Relaxed structures: F-43m BeSe(110) on R-3m Bi2Te2Se(0001)

4 cells of BeSe(110) on 5 of Bi2Te2Se(0001), with [1-10] along [10-10]; the film is strained by +4.4% and +2.3% in the plane and −1.3% along its normal. The learned potential PET-MAD placed the film on the substrate, for up to three pairs of terminations. DFT then relaxed up to 6 Å on each side of the interface, with the rest of the substrate held and the rest of the film rigid, and the same atoms of each slab alone.

The interface (40 Be, 30 Bi, 55 Se and 30 Te atoms), relaxed in r2SCAN+rVV10:
155
Lattice="0 7.4588 0 -10.7658 -3.7294 0 0 0 60.48" pbc="T T F"
Te -10.757 -3.725 6.644
Te -8.604 0.005 6.644
Te -4.298 0.005 6.644
Te -6.451 3.734 6.644
Te -2.145 3.734 6.644
Bi -8.606 -2.481 8.399
Bi -10.759 1.248 8.399
Bi -6.453 1.248 8.399
Bi -2.147 1.248 8.399
Bi -4.3 4.977 8.399
Se -10.761 -1.24 10.25
Se -6.455 -1.24 10.25
Se -8.608 2.49 10.25
Se -4.302 2.49 10.25
Se -2.148 6.219 10.25
Bi -8.613 0 12.086
Bi -4.306 0 12.086
Bi 0 0 12.086
Bi -6.46 3.729 12.086
Bi -2.153 3.729 12.086
Te -8.613 -2.486 13.845
Te -6.46 1.243 13.845
Te -2.153 1.243 13.845
Te -4.306 4.973 13.845
Te 0 4.973 13.845
Te -6.46 -1.243 16.949
Te -8.613 2.486 16.949
Te -4.306 2.486 16.949
Te 0 2.486 16.949
Te -2.153 6.216 16.949
Bi -8.613 0 18.708
Bi -4.306 0 18.708
Bi 0 0 18.708
Bi -6.46 3.729 18.708
Bi -2.153 3.729 18.708
Se -8.613 -2.486 20.555
Se -6.46 1.243 20.555
Se -2.153 1.243 20.555
Se -4.306 4.973 20.555
Se 0 4.973 20.555
Bi -6.46 -1.243 22.401
Bi -8.613 2.486 22.401
Bi -4.306 2.486 22.401
Bi 0 2.486 22.401
Bi -2.153 6.216 22.401
Te -8.613 0 24.16
Te -4.306 0 24.16
Te 0 0 24.16
Te -6.46 3.729 24.16
Te -2.153 3.729 24.16
Te -8.613 -2.486 27.264
Te -6.46 1.243 27.264
Te -2.153 1.243 27.264
Te -4.306 4.973 27.264
Te 0 4.972 27.264
Bi -6.46 -1.243 29.023
Bi -8.613 2.486 29.023
Bi -4.306 2.486 29.023
Bi 0 2.486 29.023
Bi -2.153 6.216 29.023
Se -2.154 3.716 30.841
Se -8.602 -0.012 30.857
Se -4.303 0 30.883
Se -0.004 0 30.891
Se -6.476 3.72 30.869
Bi -8.624 -2.512 32.731
Bi -10.763 1.217 32.681
Bi -6.459 1.235 32.725
Bi -2.161 1.235 32.739
Bi -4.31 4.936 32.68
Te -6.415 -1.267 34.436
Te -8.653 2.461 34.45
Te -2.153 6.186 34.394
Te -10.756 -1.257 34.502
Te -4.328 2.474 34.504
Se -7.486 0.576 37.601
Se -2.101 0.581 37.602
Se -7.483 4.301 37.602
Se -2.101 4.298 37.596
Be -6.448 -1.291 38.066
Be -6.452 2.438 38.079
Be -1.053 2.439 38.055
Be -1.08 6.168 38.086
Se -10.119 -1.292 39.424
Se -4.737 -1.292 39.421
Be -8.8 0.574 39.397
Be -3.416 0.576 39.396
Se -10.125 2.437 39.425
Se -4.739 2.437 39.425
Be -8.8 4.301 39.396
Be -3.415 4.3 39.393
Be -6.114 -1.293 41.241
Se -7.453 0.572 41.235
Se -2.071 0.572 41.235
Be -6.115 2.437 41.243
Be -0.731 2.436 41.241
Se -7.453 4.301 41.235
Se -2.071 4.301 41.234
Be -0.734 6.166 41.244
Se -10.136 -1.292 43.027
Se -4.753 -1.292 43.027
Be -8.806 0.571 43.027
Be -3.423 0.571 43.027
Se -10.136 2.437 43.027
Se -4.753 2.437 43.027
Be -8.806 4.3 43.027
Be -3.423 4.3 43.027
Be -6.114 -1.294 44.825
Se -7.445 0.572 44.825
Se -2.062 0.572 44.825
Be -6.114 2.436 44.825
Be -0.731 2.436 44.825
Se -7.445 4.302 44.825
Se -2.062 4.302 44.825
Be -0.731 6.165 44.825
Se -10.136 -1.292 46.623
Se -4.753 -1.292 46.623
Be -8.806 0.571 46.623
Be -3.423 0.571 46.623
Se -10.136 2.437 46.623
Se -4.753 2.437 46.623
Be -8.806 4.3 46.623
Be -3.423 4.3 46.623
Be -6.114 -1.294 48.422
Se -7.445 0.572 48.422
Se -2.062 0.572 48.422
Be -6.114 2.436 48.422
Be -0.731 2.436 48.422
Se -7.445 4.302 48.422
Se -2.062 4.302 48.422
Be -0.731 6.165 48.422
Se -10.146 -1.294 50.212
Se -4.763 -1.294 50.212
Be -8.81 0.571 50.197
Be -3.427 0.571 50.197
Se -10.146 2.435 50.212
Se -4.763 2.436 50.212
Be -8.81 4.3 50.197
Be -3.427 4.3 50.197
Be -6.113 -1.295 52.05
Se -7.438 0.57 52.013
Se -2.055 0.57 52.013
Be -6.113 2.434 52.05
Be -0.73 2.434 52.05
Se -7.438 4.299 52.013
Se -2.055 4.299 52.013
Be -0.73 6.164 52.05
Be -9.183 -3.162 53.333
Be -9.183 0.568 53.333
Be -3.8 0.568 53.333
Be -3.8 4.297 53.333
Se -10.189 -1.297 53.856
Se -4.806 -1.297 53.856
Se -10.189 2.432 53.856
Se -4.806 2.432 53.856

The strained slab of F-43m BeSe(110) alone (40 Be and 40 Se atoms), relaxed in r2SCAN+rVV10:
80
Lattice="0 7.4588 0 -10.7658 -3.7294 0 0 0 30.24" pbc="T T F"
Se -7.5 0.566 6.986
Se -2.117 0.566 6.986
Se -7.5 4.296 6.986
Se -2.117 4.296 6.986
Be -6.495 -1.298 7.51
Be -6.495 2.431 7.511
Be -1.112 2.431 7.51
Be -1.112 6.16 7.511
Se -10.133 -1.296 8.832
Se -4.75 -1.296 8.832
Be -8.805 0.568 8.795
Be -3.422 0.568 8.795
Se -10.133 2.433 8.832
Se -4.75 2.433 8.832
Be -8.805 4.298 8.795
Be -3.422 4.298 8.795
Se -7.456 0.569 10.633
Se -2.073 0.569 10.633
Se -7.456 4.299 10.633
Se -2.073 4.299 10.633
Be -6.121 -1.295 10.65
Be -6.121 2.434 10.65
Be -0.738 2.434 10.65
Be -0.738 6.163 10.65
Se -10.136 -1.294 12.425
Se -4.753 -1.294 12.425
Be -8.805 0.57 12.425
Be -3.422 0.57 12.425
Se -10.136 2.436 12.425
Se -4.753 2.436 12.425
Be -8.805 4.299 12.425
Be -3.422 4.299 12.425
Be -6.113 -1.295 14.223
Se -7.444 0.571 14.223
Se -2.061 0.571 14.223
Be -6.113 2.434 14.223
Be -0.73 2.434 14.223
Se -7.444 4.3 14.223
Se -2.061 4.3 14.223
Be -0.73 6.164 14.223
Se -10.136 -1.294 16.021
Se -4.753 -1.294 16.021
Be -8.805 0.57 16.021
Be -3.422 0.57 16.021
Se -10.136 2.436 16.021
Se -4.753 2.436 16.021
Be -8.805 4.299 16.021
Be -3.422 4.299 16.021
Be -6.113 -1.295 17.82
Se -7.444 0.571 17.82
Se -2.061 0.571 17.82
Be -6.113 2.434 17.82
Be -0.73 2.434 17.82
Se -7.444 4.3 17.82
Se -2.061 4.3 17.82
Be -0.73 6.164 17.82
Se -10.145 -1.295 19.61
Se -4.762 -1.295 19.61
Be -8.809 0.569 19.595
Be -3.426 0.569 19.595
Se -10.145 2.434 19.61
Se -4.762 2.434 19.61
Be -8.809 4.299 19.595
Be -3.426 4.299 19.595
Be -6.112 -1.296 21.448
Se -7.437 0.569 21.411
Se -2.054 0.569 21.411
Be -6.112 2.433 21.448
Be -0.729 2.433 21.448
Se -7.437 4.298 21.411
Se -2.054 4.298 21.411
Be -0.729 6.162 21.448
Be -9.182 -3.163 22.731
Be -9.182 0.566 22.731
Be -3.8 0.566 22.731
Be -3.8 4.296 22.731
Se -10.188 -1.298 23.254
Se -4.805 -1.298 23.254
Se -10.188 2.431 23.254
Se -4.805 2.431 23.254
